Relaxed point defects in Be2SSe (P3m1)

Each is one defect in a periodic cell, named by the atoms that it adds and removes. Nearby atoms may have rearranged, and its site needn't be the most stable one. Unless it was free, the lattice is the bulk crystal's, which may come from another functional.

One S vacancy (Be54S26Se27, charge +2), relaxed in r2SCAN:
107
Lattice="10.6194 0 0 5.3097 9.1966 0 0 0 17.496" pbc="T T T"
Be 1.77 1.019 2.04
S 7.076 2.039 2.094
S 3.551 2.051 2.097
S 10.603 2.051 2.097
S 5.309 5.106 2.093
S 8.845 5.106 2.092
S 12.386 5.108 2.106
S 7.077 8.15 2.098
S 10.622 8.17 2.106
S 14.153 8.17 2.105
Be 5.326 1.01 2.748
Be 8.835 1.011 2.747
Be 3.539 4.108 2.748
Be 10.62 4.108 2.748
Be 5.291 7.144 2.747
Be 8.87 7.143 2.747
Be 7.08 4.086 2.768
Be 12.391 7.152 2.784
S 5.325 1.015 4.895
S 8.842 1.015 4.894
S 3.541 4.105 4.896
S 7.084 4.089 4.908
S 10.622 4.106 4.896
S 5.3 7.149 4.897
S 8.867 7.147 4.895
S 12.394 7.156 4.92
Be 7.079 2.046 5.607
Be 5.314 5.107 5.606
Be 8.848 5.107 5.604
Be 12.389 5.129 5.645
Be 10.637 8.163 5.645
Be 14.144 8.166 5.646
Be 10.163 2.311 5.747
Be 7.084 7.642 5.747
Be 3.993 2.306 5.751
S 7.078 2.041 7.716
S 3.558 2.054 7.707
S 10.598 2.056 7.704
S 5.307 5.107 7.715
S 8.849 5.106 7.714
S 12.387 5.109 7.731
S 7.08 8.148 7.704
S 10.62 8.171 7.731
S 14.158 8.172 7.731
Be 1.771 1.022 8.34
Be 5.333 1.007 8.422
Be 8.832 1.009 8.421
Be 3.539 4.115 8.423
Be 7.081 4.088 8.41
Be 10.623 4.115 8.423
Be 5.29 7.142 8.422
Be 8.875 7.142 8.421
Be 12.392 7.154 8.417
Se 1.773 1.024 10.577
Se 5.315 1.023 10.636
Se 8.852 1.024 10.635
Se 3.544 4.092 10.637
Se 7.083 4.089 10.631
Se 10.623 4.092 10.637
Se 5.313 7.155 10.635
Se 8.854 7.155 10.635
Se 12.394 7.157 10.637
Be 3.535 2.04 11.409
Be 7.079 2.046 11.428
Be 10.623 2.04 11.41
Be 5.313 5.107 11.427
Be 8.846 5.107 11.427
Be 12.389 5.112 11.429
Be 7.08 8.178 11.411
Be 10.621 8.172 11.429
Be 14.158 8.173 11.428
Se 3.534 2.039 13.647
Se 10.619 2.039 13.647
Se 7.077 8.175 13.649
Se 7.077 2.041 13.653
Se 5.307 5.105 13.652
Se 8.846 5.105 13.651
Se 12.386 5.108 13.653
Se 10.619 8.17 13.653
Se 14.155 8.17 13.653
Be 1.771 1.023 14.41
Be 5.312 1.02 14.427
Be 8.85 1.02 14.427
Be 3.539 4.09 14.428
Be 7.081 4.087 14.433
Be 10.622 4.09 14.427
Be 5.308 7.153 14.427
Be 8.854 7.153 14.427
Be 12.391 7.154 14.438
Se 1.774 1.024 16.716
Se 5.32 1.02 16.67
Se 8.847 1.021 16.67
Se 3.543 4.097 16.671
Se 7.083 4.089 16.672
Se 10.624 4.098 16.671
Se 5.308 7.152 16.671
Se 8.861 7.152 16.67
Se 12.394 7.156 16.681
Be 3.575 2.063 17.446
Be 10.583 2.065 17.445
Be 7.081 8.13 17.446
Be 7.079 2.046 17.461
Be 5.313 5.106 17.461
Be 8.845 5.106 17.46
Be 12.389 5.112 17.468
Be 10.623 8.172 17.468
Be 14.157 8.173 17.467

One S vacancy (Be54S26Se27, charge -2), loosely relaxed in r2SCAN:
107
Lattice="10.6194 0 0 5.3097 9.1966 0 0 0 17.496" pbc="T T T"
Be 3.543 2.036 0.002
Be 7.09 2.033 0.017
Be 10.619 2.038 0.022
Be 8.851 5.103 0.007
Be 12.387 5.105 0.006
Be 14.162 8.177 0.015
S 3.536 2.02 2.107
S 7.098 2.014 2.128
S 10.62 2.022 2.134
S 5.305 5.082 2.093
S 8.854 5.084 2.112
S 12.377 5.084 2.112
S 7.074 8.153 2.1
S 10.617 8.158 2.09
S 14.158 8.162 2.124
Be 1.763 1.001 2.828
Be 5.317 1.004 2.805
Be 3.532 4.069 2.804
Be 7.084 4.068 2.809
Be 5.308 7.123 2.8
Be 8.852 7.132 2.794
Be 12.385 7.129 2.809
Be 8.887 1.005 2.905
Be 10.619 4.053 2.887
S 1.789 0.959 4.932
S 5.318 0.997 4.897
S 3.519 4.06 4.901
S 7.081 4.066 4.9
S 5.309 7.103 4.887
S 8.861 7.117 4.886
S 12.37 7.111 4.898
S 8.896 0.977 5.029
S 10.61 4.012 4.987
Be 3.538 2.007 5.592
Be 5.294 5.065 5.595
Be 8.863 5.072 5.62
Be 12.324 5.063 5.629
Be 7.086 8.102 5.582
Be 10.614 8.149 5.593
Be 7.083 2.023 5.653
Be 14.137 8.097 5.655
Be 10.713 1.742 6.096
S 3.427 2.002 7.68
S 7.002 2.082 7.691
S 5.236 5.046 7.696
S 12.257 5.028 7.732
S 8.751 5.177 7.715
S 14.115 8.005 7.683
S 7.038 8.076 7.672
S 10.594 8.165 7.696
Be 1.505 0.939 8.061
Be 5.295 1.044 8.318
Be 10.005 1.936 8.292
Be 3.438 4.052 8.333
Be 7.025 4.062 8.321
Be 5.222 7.089 8.305
Be 12.393 7.083 8.322
Be 8.814 7.167 8.339
Be 10.38 4.023 8.399
Se 8.957 1.12 10.445
Se 1.724 1.073 10.517
Se 5.323 1.057 10.6
Se 3.517 4.112 10.614
Se 7.078 4.125 10.61
Se 5.309 7.159 10.594
Se 8.838 7.204 10.618
Se 12.401 7.208 10.609
Se 10.617 4.183 10.683
Be 3.512 2.05 11.337
Be 7.155 2.058 11.298
Be 7.05 8.234 11.344
Be 14.187 8.278 11.29
Be 10.619 2.11 11.409
Be 5.298 5.118 11.384
Be 8.835 5.157 11.412
Be 12.384 5.176 11.419
Be 10.619 8.207 11.376
Se 3.533 2.049 13.626
Se 7.094 2.05 13.606
Se 5.303 5.119 13.647
Se 7.069 8.199 13.628
Se 10.618 8.187 13.644
Se 14.162 8.208 13.604
Se 10.624 2.068 13.664
Se 8.837 5.129 13.67
Se 12.394 5.134 13.672
Be 1.772 1.039 14.437
Be 5.322 1.042 14.411
Be 8.857 1.04 14.431
Be 3.541 4.094 14.434
Be 7.078 4.088 14.429
Be 10.622 4.111 14.447
Be 5.302 7.177 14.416
Be 8.841 7.178 14.432
Be 12.408 7.186 14.43
Se 1.774 1.024 16.686
Se 5.32 1.031 16.672
Se 8.859 1.023 16.686
Se 3.542 4.083 16.68
Se 7.086 4.08 16.682
Se 10.623 4.088 16.694
Se 5.31 7.155 16.673
Se 8.851 7.155 16.679
Se 12.4 7.159 16.683
Be 5.31 5.101 17.487
Be 7.077 8.171 17.493
Be 10.621 8.176 17.484

One S vacancy (Be54S26Se27, charge -3, atomic moments summing to 0.5 μB), loosely relaxed in r2SCAN:
107
Lattice="10.6194 0 0 5.3097 9.1966 0 0 0 17.496" pbc="T T T"
Be 3.537 2.035 0
Be 7.076 2.033 0.013
Be 10.612 2.034 0.022
Be 5.302 5.098 0.006
Be 8.843 5.097 0.007
Be 12.382 5.101 0.007
Be 7.072 8.163 -0.002
Be 10.613 8.168 0.002
Be 14.153 8.168 0.011
S 3.535 2.03 2.094
S 7.072 2.027 2.111
S 10.612 2.023 2.117
S 5.298 5.089 2.104
S 8.842 5.09 2.105
S 12.378 5.091 2.105
S 7.071 8.148 2.092
S 10.609 8.159 2.099
S 14.148 8.153 2.107
Be 1.774 0.998 2.807
Be 5.304 1.01 2.81
Be 3.528 4.074 2.814
Be 7.076 4.074 2.817
Be 5.302 7.134 2.809
Be 8.844 7.133 2.809
Be 12.379 7.134 2.816
Be 8.845 1 2.858
Be 10.616 4.07 2.854
S 1.79 0.972 4.875
S 5.301 1.003 4.893
S 8.838 0.98 4.93
S 10.612 4.036 4.928
S 3.52 4.069 4.906
S 7.073 4.077 4.902
S 5.306 7.123 4.891
S 8.85 7.122 4.896
S 12.366 7.123 4.9
Be 3.518 2.006 5.598
Be 5.293 5.085 5.612
Be 8.861 5.067 5.634
Be 12.329 5.074 5.63
Be 7.074 8.143 5.601
Be 10.605 8.156 5.605
Be 7.069 2.028 5.658
Be 14.139 8.137 5.654
Be 10.645 1.878 5.809
S 3.451 2.012 7.688
S 6.974 2.086 7.685
S 5.248 5.077 7.711
S 12.3 5.085 7.727
S 8.774 5.16 7.722
S 7.053 8.113 7.687
S 14.138 8.071 7.681
S 10.594 8.172 7.703
Be 10.462 2.088 7.889
Be 1.579 0.979 8.16
Be 5.291 1.073 8.313
Be 7.033 4.048 8.325
Be 3.45 4.061 8.338
Be 5.233 7.136 8.316
Be 12.426 7.128 8.318
Be 8.805 7.153 8.336
Be 10.467 4.061 8.398
Se 1.764 1.026 10.604
Se 5.312 1.039 10.613
Se 8.887 1.061 10.56
Se 3.516 4.09 10.625
Se 7.071 4.094 10.625
Se 5.298 7.157 10.618
Se 8.839 7.171 10.625
Se 12.395 7.178 10.62
Se 10.608 4.147 10.686
Be 3.515 2.02 11.379
Be 7.141 2.018 11.352
Be 10.599 2.053 11.362
Be 5.297 5.11 11.376
Be 8.839 5.124 11.41
Be 12.364 5.143 11.413
Be 7.063 8.206 11.378
Be 10.615 8.186 11.372
Be 14.161 8.264 11.351
Se 3.531 2.038 13.661
Se 7.078 2.038 13.653
Se 10.617 2.046 13.667
Se 5.298 5.106 13.657
Se 8.832 5.109 13.678
Se 12.386 5.115 13.679
Se 7.066 8.173 13.66
Se 10.609 8.17 13.655
Se 14.153 8.18 13.651
Be 1.76 1.026 14.442
Be 5.312 1.025 14.43
Be 8.854 1.026 14.439
Be 3.537 4.086 14.441
Be 7.069 4.079 14.44
Be 10.616 4.085 14.443
Be 5.297 7.156 14.434
Be 8.838 7.156 14.441
Be 12.395 7.163 14.439
Se 1.768 1.018 16.692
Se 5.311 1.017 16.683
Se 8.85 1.019 16.693
Se 3.538 4.084 16.687
Se 7.074 4.08 16.69
Se 10.618 4.081 16.694
Se 5.304 7.145 16.686
Se 8.849 7.147 16.688
Se 12.387 7.151 16.689

One Se vacancy (Be54S27Se26, charge +2), relaxed in r2SCAN:
107
Lattice="10.6194 0 0 5.3097 9.1966 0 0 0 17.496" pbc="T T T"
Be 12.388 5.112 -0.001
Be 10.622 8.171 -0.001
S 3.531 2.037 2.097
S 7.076 2.041 2.097
S 10.621 2.037 2.098
S 5.308 5.104 2.098
S 8.844 5.104 2.098
S 12.385 5.106 2.1
S 7.076 8.176 2.098
S 10.617 8.17 2.1
S 14.154 8.17 2.099
Be 1.77 1.021 2.751
Be 5.313 1.018 2.765
Be 8.846 1.018 2.765
Be 3.539 4.091 2.765
Be 7.079 4.086 2.773
Be 10.62 4.091 2.765
Be 8.853 7.15 2.765
Be 5.306 7.15 2.765
Be 12.389 7.152 2.772
S 1.773 1.023 4.939
S 5.319 1.021 4.892
S 8.846 1.021 4.892
S 3.544 4.095 4.892
S 7.082 4.089 4.9
S 10.621 4.096 4.893
S 5.307 7.149 4.892
S 8.857 7.15 4.893
S 12.392 7.155 4.899
Be 3.581 2.066 5.539
Be 10.576 2.067 5.539
Be 7.079 8.124 5.539
Be 7.079 2.046 5.564
Be 5.312 5.105 5.564
Be 8.845 5.106 5.563
Be 12.389 5.113 5.562
Be 10.623 8.171 5.562
Be 14.155 8.171 5.562
Be 1.77 1.02 7.641
S 3.553 2.049 7.694
S 7.076 2.038 7.706
S 10.6 2.05 7.694
S 5.305 5.106 7.706
S 8.847 5.106 7.705
S 12.386 5.11 7.706
S 7.077 8.151 7.694
S 10.62 8.169 7.706
S 14.152 8.169 7.705
Be 5.32 1.007 8.337
Be 8.84 1.007 8.336
Be 3.533 4.102 8.336
Be 10.625 4.103 8.336
Be 8.867 7.15 8.337
Be 5.293 7.15 8.336
Be 7.079 4.086 8.363
Be 12.39 7.153 8.373
Se 5.291 0.996 10.612
Se 8.876 0.995 10.61
Se 3.508 4.084 10.611
Se 7.082 4.09 10.628
Se 10.655 4.083 10.612
Se 5.3 7.189 10.611
Se 8.862 7.185 10.612
Se 12.392 7.155 10.638
Be 7.079 2.039 11.428
Be 5.304 5.109 11.427
Be 8.853 5.109 11.425
Be 12.387 5.126 11.476
Be 10.633 8.162 11.475
Be 14.144 8.164 11.477
Be 3.916 2.261 11.597
Be 10.237 2.266 11.596
Be 7.081 7.729 11.595
Se 3.548 2.046 13.678
Se 7.074 2.038 13.653
Se 10.604 2.048 13.679
Se 5.304 5.104 13.653
Se 8.846 5.105 13.652
Se 12.386 5.107 13.678
Se 7.078 8.157 13.678
Se 10.616 8.171 13.676
Se 14.157 8.171 13.678
Be 1.77 1.021 14.437
Be 5.329 1.009 14.487
Be 8.83 1.011 14.484
Be 3.539 4.109 14.486
Be 7.079 4.086 14.462
Be 10.62 4.111 14.485
Be 5.293 7.141 14.485
Be 8.87 7.14 14.485
Be 12.391 7.154 14.477
Se 1.771 1.023 16.656
Se 5.315 1.022 16.693
Se 8.851 1.023 16.69
Se 3.543 4.093 16.692
Se 7.083 4.089 16.679
Se 10.622 4.092 16.691
Se 5.311 7.153 16.691
Se 8.855 7.153 16.691
Se 12.393 7.155 16.689
Be 3.538 2.042 17.482
Be 7.079 2.047 17.492
Be 10.618 2.042 17.483
Be 5.313 5.105 17.492
Be 8.844 5.105 17.492
Be 7.079 8.173 17.483
Be 14.156 8.172 17.494

One Se vacancy (Be54S27Se26, charge -2), loosely relaxed in r2SCAN:
107
Lattice="10.6194 0 0 5.3097 9.1966 0 0 0 17.496" pbc="T T T"
Be 10.652 2.061 0.049
S 3.544 2.045 2.124
S 7.072 2.043 2.114
S 5.309 5.106 2.104
S 8.841 5.108 2.123
S 12.395 5.108 2.124
S 7.077 8.165 2.122
S 10.614 8.169 2.095
S 14.157 8.166 2.115
S 10.617 2.04 2.172
Be 1.775 1.022 2.787
Be 5.31 1.025 2.782
Be 8.854 1.023 2.793
Be 3.545 4.089 2.785
Be 7.081 4.091 2.784
Be 10.623 4.09 2.787
Be 8.846 7.15 2.782
Be 12.393 7.149 2.782
Be 5.315 7.151 2.784
S 1.79 1.028 4.924
S 5.328 1.026 4.918
S 8.859 1.029 4.924
S 3.557 4.097 4.916
S 7.09 4.093 4.917
S 10.634 4.103 4.924
S 5.319 7.161 4.918
S 8.866 7.164 4.916
S 12.402 7.169 4.917
Be 3.559 2.05 5.6
Be 7.094 2.046 5.612
Be 10.633 2.052 5.601
Be 5.32 5.116 5.6
Be 8.859 5.118 5.598
Be 12.405 5.123 5.598
Be 7.092 8.18 5.599
Be 10.631 8.182 5.608
Be 14.168 8.187 5.612
S 7.106 2.047 7.732
S 3.571 2.055 7.713
S 10.642 2.058 7.711
S 5.326 5.119 7.715
S 8.857 5.12 7.709
S 12.416 5.132 7.71
S 7.092 8.179 7.712
S 10.636 8.184 7.728
S 14.176 8.198 7.733
Be 1.801 1.037 8.383
Be 5.339 1.036 8.417
Be 3.562 4.102 8.396
Be 7.095 4.094 8.398
Be 10.646 4.114 8.378
Be 5.322 7.166 8.398
Be 8.863 7.163 8.399
Be 12.415 7.173 8.417
Be 8.894 1.05 8.453
Se 1.824 1.043 10.584
Se 3.564 4.103 10.619
Se 7.093 4.091 10.624
Se 10.661 4.136 10.575
Se 5.318 7.166 10.624
Se 8.862 7.165 10.628
Se 5.361 1.041 10.654
Se 8.961 1.089 10.695
Se 12.43 7.194 10.653
Be 3.568 2.058 11.449
Be 5.321 5.117 11.43
Be 8.864 5.102 11.405
Be 12.415 5.13 11.447
Be 7.079 8.194 11.408
Be 10.629 8.181 11.431
Be 7.146 2.045 11.467
Be 14.193 8.234 11.468
Be 10.802 2.162 11.582
Se 3.389 2.019 13.643
Se 8.896 4.96 13.604
Se 12.293 4.991 13.639
Se 6.978 8.278 13.608
Be 0.873 1.326 13.747
Se 7.143 2.005 13.695
Be 10.442 3.141 13.71
Se 5.287 5.09 13.657
Se 10.589 8.153 13.657
Se 14.159 8.24 13.697
Be 5.241 1.025 14.431
Be 3.483 4.057 14.4
Be 7.077 4.065 14.408
Be 8.815 7.128 14.412
Be 12.363 7.087 14.431
Be 5.29 7.155 14.41
Be 9.207 1.213 14.566
Se 1.747 1.032 16.714
Se 5.293 1.023 16.68
Se 3.532 4.082 16.675
Se 7.081 4.086 16.676
Se 10.616 4.06 16.715
Se 8.827 7.138 16.662
Se 12.384 7.136 16.681
Se 5.31 7.153 16.677
Se 8.861 1.027 16.761
Be 10.602 8.161 17.446
Be 3.483 2.021 17.478
Be 7.07 2.036 17.474
Be 5.299 5.101 17.459
Be 8.889 5.072 17.476
Be 12.342 5.066 17.477
Be 7.071 8.224 17.475
Be 14.15 8.168 17.476

One Se vacancy (Be54S27Se26, charge -1, atomic moments summing to 0.4 μB), loosely relaxed in r2SCAN:
107
Lattice="10.6194 0 0 5.3097 9.1966 0 0 0 17.496" pbc="T T T"
Be 10.619 2.049 0.034
S 3.536 2.036 2.093
S 7.076 2.035 2.091
S 10.615 2.036 2.136
S 5.307 5.101 2.095
S 8.85 5.097 2.084
S 12.381 5.097 2.082
S 7.076 8.165 2.095
S 10.616 8.166 2.086
S 14.154 8.166 2.092
Be 1.771 1.017 2.785
Be 5.309 1.02 2.774
Be 8.847 1.017 2.784
Be 3.536 4.084 2.771
Be 7.084 4.083 2.771
Be 10.619 4.087 2.782
Be 8.849 7.144 2.77
Be 12.389 7.144 2.769
Be 5.309 7.15 2.776
S 1.775 1.029 4.913
S 5.312 1.029 4.906
S 8.849 1.029 4.912
S 3.543 4.094 4.902
S 7.082 4.093 4.902
S 10.622 4.102 4.911
S 5.312 7.163 4.907
S 8.851 7.165 4.902
S 12.392 7.164 4.901
Be 3.539 2.048 5.601
Be 7.078 2.048 5.6
Be 10.618 2.053 5.597
Be 5.309 5.115 5.589
Be 8.845 5.121 5.589
Be 12.392 5.121 5.589
Be 7.079 8.185 5.601
Be 10.619 8.181 5.597
Be 14.158 8.184 5.6
S 3.533 2.051 7.727
S 7.078 2.052 7.725
S 10.617 2.065 7.716
S 5.308 5.122 7.71
S 8.837 5.131 7.706
S 12.396 5.131 7.706
S 7.074 8.198 7.726
S 10.618 8.187 7.725
S 14.16 8.196 7.725
Be 5.309 1.039 8.409
Be 8.861 1.05 8.418
Be 1.755 1.051 8.428
Be 3.543 4.101 8.387
Be 7.079 4.101 8.387
Be 10.62 4.124 8.367
Be 5.312 7.17 8.393
Be 8.844 7.174 8.4
Be 12.397 7.173 8.399
Se 3.547 4.102 10.621
Se 7.081 4.103 10.621
Se 10.623 4.164 10.579
Se 5.316 7.17 10.631
Se 8.833 7.191 10.644
Se 12.41 7.19 10.644
Se 5.311 1.048 10.659
Se 1.722 1.087 10.685
Se 8.887 1.08 10.671
Be 5.31 5.118 11.419
Be 8.842 5.129 11.42
Be 12.399 5.127 11.418
Be 7.058 8.22 11.446
Be 10.618 8.187 11.423
Be 14.181 8.216 11.438
Be 3.517 2.061 11.454
Be 7.095 2.061 11.454
Be 10.598 2.204 11.543
Se 8.912 5.008 13.629
Se 12.328 4.999 13.629
Se 5.308 5.079 13.649
Se 3.43 2.011 13.678
Se 7.189 2.011 13.677
Se 7.045 8.224 13.673
Se 10.616 8.154 13.651
Se 14.201 8.224 13.663
Be 10.619 3.405 14.007
Be 5.313 1.012 14.435
Be 1.356 1.167 14.446
Be 9.286 1.164 14.433
Be 3.521 4.064 14.404
Be 7.106 4.067 14.403
Be 5.316 7.132 14.417
Be 8.849 7.111 14.425
Be 12.385 7.115 14.427
Se 10.623 4.019 16.602
Se 1.751 1.02 16.692
Se 5.312 1.013 16.67
Se 8.878 1.02 16.69
Se 3.546 4.08 16.659
Se 7.082 4.08 16.659
Se 5.314 7.136 16.668
Se 8.851 7.128 16.666
Se 12.393 7.128 16.665
Be 8.887 5.056 17.44
Be 12.351 5.056 17.438
Be 3.526 2.032 17.46
Be 7.092 2.031 17.457
Be 5.31 5.093 17.468
Be 7.078 8.168 17.463
Be 10.617 8.156 17.455
Be 14.16 8.167 17.46

One Se vacancy (Be54S27Se26, charge -3, atomic moments summing to 0.5 μB), loosely relaxed in r2SCAN:
107
Lattice="10.6194 0 0 5.3097 9.1966 0 0 0 17.496" pbc="T T T"
Be 10.659 2.045 0.024
S 3.554 2.046 2.127
S 7.08 2.044 2.116
S 5.316 5.107 2.104
S 8.848 5.108 2.122
S 12.402 5.106 2.126
S 7.084 8.163 2.128
S 10.622 8.17 2.097
S 14.163 8.166 2.114
S 10.621 2.041 2.164
Be 1.781 1.023 2.781
Be 5.318 1.026 2.781
Be 8.861 1.024 2.789
Be 3.554 4.088 2.784
Be 7.087 4.092 2.782
Be 10.628 4.088 2.783
Be 12.4 7.149 2.779
Be 5.321 7.152 2.782
Be 8.852 7.15 2.782
S 1.793 1.028 4.923
S 5.332 1.025 4.916
S 8.862 1.028 4.923
S 3.56 4.099 4.917
S 7.093 4.095 4.917
S 10.636 4.102 4.923
S 5.322 7.161 4.917
S 8.869 7.163 4.918
S 12.404 7.166 4.917
Be 7.093 2.048 5.613
Be 3.563 2.051 5.604
Be 10.635 2.05 5.61
Be 5.322 5.117 5.609
Be 8.861 5.118 5.606
Be 12.405 5.121 5.607
Be 7.093 8.179 5.606
Be 10.634 8.18 5.613
Be 14.17 8.184 5.616
S 3.573 2.057 7.708
S 7.1 2.052 7.724
S 10.64 2.052 7.712
S 5.325 5.12 7.719
S 8.858 5.119 7.714
S 12.411 5.125 7.714
S 7.092 8.175 7.712
S 10.635 8.181 7.728
S 14.172 8.189 7.728
Be 1.81 1.031 8.403
Be 5.338 1.035 8.421
Be 3.561 4.099 8.41
Be 7.095 4.095 8.409
Be 10.641 4.104 8.404
Be 5.322 7.168 8.418
Be 8.861 7.163 8.417
Be 12.412 7.166 8.429
Be 8.877 1.041 8.451
Se 1.825 1.041 10.583
Se 5.36 1.033 10.641
Se 3.567 4.101 10.624
Se 7.093 4.09 10.628
Se 10.65 4.105 10.594
Se 5.321 7.172 10.635
Se 8.854 7.167 10.636
Se 8.932 1.068 10.663
Se 12.421 7.175 10.653
Be 5.322 5.123 11.439
Be 8.87 5.105 11.413
Be 12.403 5.109 11.449
Be 10.628 8.175 11.439
Be 3.573 2.048 11.461
Be 7.144 2.035 11.458
Be 7.072 8.214 11.463
Be 14.185 8.227 11.487
Be 10.753 2.088 11.614
Be 11.074 1.386 13.587
Se 3.49 2.021 13.631
Se 8.888 5.002 13.614
Se 12.314 4.988 13.641
Se 7 8.295 13.641
Se 7.172 2.01 13.68
Se 5.297 5.104 13.659
Se 10.595 8.147 13.658
Se 14.108 8.179 13.694
Be 10.504 3.339 13.868
Be 5.289 1.041 14.397
Be 3.514 4.036 14.383
Be 7.086 4.069 14.393
Be 8.79 7.141 14.389
Be 12.358 7.053 14.414
Be 5.303 7.184 14.383
Be 9.188 1.195 14.5
Se 1.762 1.03 16.715
Se 5.309 1.022 16.675
Se 8.866 1.024 16.744
Se 3.544 4.078 16.679
Se 7.09 4.084 16.675
Se 10.625 4.059 16.714
Se 8.836 7.141 16.667
Se 12.389 7.129 16.686
Se 5.32 7.157 16.674
Be 5.308 5.107 17.447
Be 10.611 8.162 17.439
Be 3.493 2.013 17.47
Be 7.085 2.028 17.467
Be 8.897 5.081 17.465
Be 12.354 5.067 17.471
Be 7.08 8.229 17.47
Be 14.157 8.17 17.461

One interstitial S atom (Be54S28Se27, charge -2), loosely relaxed in r2SCAN:
109
Lattice="10.6194 0 0 5.3097 9.1966 0 0 0 17.496" pbc="T T T"
Be 10.661 2.043 0.031
Be 7.087 2.056 0.028
Be 5.298 5.107 0.003
Be 8.85 5.119 0.022
Be 7.069 8.193 0.002
Be 14.168 8.19 0.002
S 4.184 2.549 1.572
S 10.668 2.04 2.134
S 7.197 2.063 2.106
S 8.887 5.135 2.119
S 12.416 5.114 2.071
S 5.379 5.233 2.101
S 7.006 8.105 2.081
S 10.653 8.16 2.054
S 14.16 8.194 2.107
Be 5.143 1.066 2.742
Be 3.643 4.157 2.684
Be 8.878 1.073 2.795
Be 7.127 4.093 2.779
Be 10.649 4.082 2.803
Be 5.305 7.16 2.796
Be 8.846 7.239 2.821
Be 12.39 7.154 2.757
Be 1.493 0.789 3.114
S 3.361 0.904 3.658
S 3.563 4.041 4.841
S 8.773 1.003 4.924
S 7.107 4.098 4.922
S 10.598 4.065 4.93
S 5.244 7.057 4.928
S 12.385 7.092 4.898
S 8.828 7.167 4.949
S 5.636 0.996 5.062
S 1.213 0.827 5.185
Be 3.713 1.902 5.336
Be 5.275 5.044 5.558
Be 12.409 5.038 5.552
Be 8.853 5.142 5.578
Be 14.13 8.146 5.582
Be 10.656 8.189 5.598
Be 10.38 2.02 5.717
Be 7.18 2.067 5.674
Be 6.945 8.097 5.667
S 3.522 1.979 7.627
S 5.294 5.067 7.713
S 8.843 5.105 7.731
S 12.388 5.072 7.702
S 10.616 8.138 7.74
S 14.146 8.164 7.724
S 7.1 2.058 7.796
S 10.553 2.063 7.817
S 7.056 8.107 7.784
Be 1.758 1.004 8.328
Be 5.293 1.016 8.337
Be 3.534 4.012 8.324
Be 8.833 1.017 8.437
Be 7.083 4.091 8.396
Be 10.602 4.093 8.4
Be 5.286 7.114 8.385
Be 8.846 7.13 8.397
Be 12.39 7.128 8.361
Se 1.769 1.02 10.617
Se 5.309 1.02 10.617
Se 3.537 4.073 10.6
Se 7.087 4.096 10.645
Se 10.612 4.093 10.648
Se 5.298 7.146 10.639
Se 12.394 7.147 10.618
Se 8.851 1.01 10.675
Se 8.849 7.149 10.65
Be 3.534 2.032 11.406
Be 7.073 2.043 11.418
Be 10.626 2.039 11.43
Be 5.302 5.1 11.404
Be 8.847 5.111 11.45
Be 12.384 5.104 11.396
Be 7.07 8.175 11.418
Be 10.621 8.168 11.406
Be 14.15 8.159 11.439
Se 3.543 2.049 13.629
Se 7.098 2.055 13.64
Se 5.326 5.125 13.622
Se 12.363 5.125 13.613
Se 10.616 8.165 13.628
Se 10.63 2.045 13.665
Se 8.843 5.112 13.68
Se 7.078 8.186 13.652
Se 14.157 8.18 13.665
Be 5.34 1.016 14.394
Be 3.534 4.138 14.351
Be 12.39 7.16 14.444
Be 1.783 1.032 14.473
Be 8.863 1.032 14.47
Be 7.074 4.093 14.469
Be 10.623 4.091 14.463
Be 5.314 7.164 14.452
Be 8.848 7.166 14.462
Se 3.53 4.205 16.508
Se 5.377 1.003 16.565
Se 1.812 1.05 16.692
Se 8.883 1.044 16.69
Se 7.081 4.1 16.689
Se 10.623 4.095 16.688
Se 5.319 7.175 16.663
Se 8.851 7.164 16.684
Se 12.397 7.173 16.66
Be 3.642 2.159 17.259
Be 12.396 5.123 17.466
Be 10.626 8.188 17.472
